Relaxed structures from a DFT study of the Si adatom on Si-terminated MnP-type RhSi(011)

They can include metastable forms and reference structures, such as a clean host or a free molecule. Learned potentials proposed many of the starting structures, and made any amorphous part.

A slab (Rh56Si57), relaxed in r2SCAN with the first 48 atoms held:
113
Lattice="11.0889 -7.0875 0 11.0889 7.0875 0 0 0 24" pbc="T T F"
Rh 5.533 -3.215 6.5
Rh 11.077 -3.215 6.5
Rh 16.622 -3.215 6.5
Rh 2.784 0.329 6.5
Rh 8.328 0.329 6.5
Rh 13.873 0.329 6.5
Rh 19.417 0.329 6.5
Rh 11.077 3.872 6.5
Si 12.842 -4.704 7.221
Si 6.564 -1.16 7.221
Si 12.108 -1.16 7.221
Si 17.652 -1.16 7.221
Si 7.298 2.383 7.221
Si 12.842 2.383 7.221
Si 18.387 2.383 7.221
Si 12.108 5.927 7.221
Si 9.336 -3.378 8.295
Si 14.88 -3.378 8.295
Si 4.526 0.166 8.295
Si 10.07 0.166 8.295
Si 15.614 0.166 8.295
Si 21.159 0.166 8.295
Si 9.336 3.71 8.295
Si 14.88 3.71 8.295
Rh 11.1 -4.867 9.017
Rh 2.761 -1.323 9.017
Rh 8.305 -1.323 9.017
Rh 13.85 -1.323 9.017
Rh 19.394 -1.323 9.017
Rh 5.556 2.221 9.017
Rh 11.1 2.221 9.017
Rh 16.645 2.221 9.017
Rh 5.533 -1.868 9.281
Rh 11.077 -1.868 9.281
Rh 16.622 -1.868 9.281
Rh 2.784 1.676 9.281
Rh 8.328 1.676 9.281
Rh 13.873 1.676 9.281
Rh 19.417 1.676 9.281
Rh 11.077 5.219 9.281
Si 7.298 -3.357 10.002
Si 12.842 -3.357 10.002
Si 1.019 0.186 10.002
Si 6.564 0.186 10.002
Si 12.108 0.186 10.002
Si 17.652 0.186 10.002
Si 7.298 3.73 10.002
Si 12.842 3.73 10.002
Si 10.063 -5.508 11.118
Si 3.795 -1.973 11.122
Si 9.336 -1.971 11.118
Si 14.888 -1.993 11.089
Si 4.522 1.576 11.118
Si 10.072 1.574 11.119
Si 15.612 1.586 11.105
Si 9.341 5.115 11.116
Rh 16.64 -3.468 11.849
Rh 2.763 0.083 11.844
Rh 8.313 0.077 11.848
Rh 13.858 0.073 11.765
Rh 19.39 0.074 11.844
Rh 11.096 3.618 11.848
Rh 5.542 -3.482 11.866
Rh 11.091 -3.46 11.854
Rh 8.315 -4.003 12.036
Rh 5.536 -0.459 12.034
Rh 11.088 -0.45 12.028
Rh 16.628 -0.489 12.036
Rh 8.323 3.085 12.031
Rh 11.077 6.632 12.029
Rh 13.867 -3.97 12.062
Rh 13.863 3.077 12.062
Si 12.101 -5.488 12.804
Si 18.398 -1.962 12.802
Si 7.3 -1.948 12.803
Si 12.827 -1.932 12.803
Si 6.563 1.596 12.804
Si 12.112 1.586 12.83
Si 17.637 1.582 12.819
Si 12.834 5.145 12.8
Si 14.934 -0.415 13.765
Si 10 -4.007 13.984
Si 15.571 -3.997 13.976
Si 3.854 -0.456 13.987
Si 9.411 -0.459 13.988
Si 20.494 -0.457 13.967
Si 10.004 3.09 13.985
Si 15.549 3.071 14.002
Rh 5.62 -1.952 14.585
Rh 11.19 -1.948 14.589
Rh 2.691 1.617 14.583
Rh 8.239 1.609 14.586
Rh 19.29 1.604 14.58
Rh 11.157 5.147 14.587
Rh 13.81 1.579 14.682
Rh 11.062 -6.037 14.84
Rh 8.336 -2.499 14.834
Rh 16.644 -1.923 14.756
Rh 5.526 1.05 14.835
Rh 8.299 4.598 14.848
Rh 13.874 4.589 14.823
Rh 13.923 -2.468 14.864
Rh 11.078 1.053 14.858
Rh 16.581 1.011 14.99
Si 6.561 -3.975 15.342
Si 12.112 -3.981 15.318
Si 1.751 -0.434 15.306
Si 7.298 -0.438 15.3
Si 18.431 -0.427 15.322
Si 12.105 3.11 15.331
Si 6.562 3.09 15.372
Si 12.78 -0.44 15.452
Si 15.106 -0.605 16.183

A slab (Rh56Si57), relaxed in r2SCAN with the first 48 atoms held:
113
Lattice="11.0889 -7.0875 0 11.0889 7.0875 0 0 0 24" pbc="T T F"
Rh 5.533 -3.215 6.5
Rh 11.077 -3.215 6.5
Rh 16.622 -3.215 6.5
Rh 2.784 0.329 6.5
Rh 8.328 0.329 6.5
Rh 13.873 0.329 6.5
Rh 19.417 0.329 6.5
Rh 11.077 3.872 6.5
Si 12.842 -4.704 7.221
Si 6.564 -1.16 7.221
Si 12.108 -1.16 7.221
Si 17.652 -1.16 7.221
Si 7.298 2.383 7.221
Si 12.842 2.383 7.221
Si 18.387 2.383 7.221
Si 12.108 5.927 7.221
Si 9.336 -3.378 8.295
Si 14.88 -3.378 8.295
Si 4.526 0.166 8.295
Si 10.07 0.166 8.295
Si 15.614 0.166 8.295
Si 21.159 0.166 8.295
Si 9.336 3.71 8.295
Si 14.88 3.71 8.295
Rh 11.1 -4.867 9.017
Rh 2.761 -1.323 9.017
Rh 8.305 -1.323 9.017
Rh 13.85 -1.323 9.017
Rh 19.394 -1.323 9.017
Rh 5.556 2.221 9.017
Rh 11.1 2.221 9.017
Rh 16.645 2.221 9.017
Rh 5.533 -1.868 9.281
Rh 11.077 -1.868 9.281
Rh 16.622 -1.868 9.281
Rh 2.784 1.676 9.281
Rh 8.328 1.676 9.281
Rh 13.873 1.676 9.281
Rh 19.417 1.676 9.281
Rh 11.077 5.219 9.281
Si 7.298 -3.357 10.002
Si 12.842 -3.357 10.002
Si 1.019 0.186 10.002
Si 6.564 0.186 10.002
Si 12.108 0.186 10.002
Si 17.652 0.186 10.002
Si 7.298 3.73 10.002
Si 12.842 3.73 10.002
Si 10.065 -5.537 11.112
Si 3.795 -1.994 11.113
Si 9.34 -1.999 11.108
Si 14.893 -1.992 11.104
Si 4.522 1.544 11.109
Si 10.066 1.552 11.106
Si 15.613 1.552 11.109
Si 9.345 5.094 11.11
Rh 5.553 -3.495 11.831
Rh 11.097 -3.491 11.839
Rh 16.645 -3.5 11.825
Rh 8.303 0.05 11.815
Rh 19.398 0.05 11.829
Rh 2.762 0.055 11.843
Rh 13.854 0.057 11.818
Rh 11.098 3.596 11.835
Rh 8.33 -4.026 12.021
Rh 13.878 -4.018 12.023
Rh 5.532 -0.489 12.019
Rh 11.071 -0.48 12.006
Rh 16.622 -0.485 12.018
Rh 8.33 3.058 12.018
Rh 13.873 3.061 12.023
Rh 11.081 6.615 12.032
Si 12.11 -5.508 12.799
Si 7.298 -1.977 12.783
Si 12.836 -1.957 12.756
Si 18.384 -1.978 12.783
Si 6.572 1.561 12.786
Si 12.122 1.564 12.778
Si 17.657 1.567 12.784
Si 12.843 5.111 12.794
Si 9.402 -0.518 13.938
Si 10.053 -4.075 14.003
Si 15.559 -4.09 13.959
Si 3.86 -0.525 13.978
Si 14.902 -0.535 13.982
Si 20.484 -0.523 13.97
Si 10.014 3.024 13.974
Si 15.553 3.021 13.972
Rh 11.17 -2.008 14.49
Rh 16.701 -2.007 14.543
Rh 2.694 1.517 14.538
Rh 5.633 -2.005 14.556
Rh 8.246 1.543 14.556
Rh 13.79 1.531 14.558
Rh 19.332 1.542 14.555
Rh 11.171 5.082 14.558
Rh 13.863 -2.606 14.746
Rh 11.069 -6.115 14.813
Rh 8.35 -2.559 14.8
Rh 5.539 0.981 14.811
Rh 11.08 0.973 14.772
Rh 16.611 0.982 14.797
Rh 8.332 4.531 14.805
Rh 13.883 4.526 14.817
Si 6.574 -4.046 15.292
Si 1.761 -0.508 15.319
Si 7.312 -0.503 15.296
Si 18.376 -0.501 15.29
Si 6.568 3.044 15.294
Si 12.113 3.03 15.303
Si 12.121 -4.109 15.498
Si 12.865 -0.483 15.464
Si 12.22 -2.237 16.837
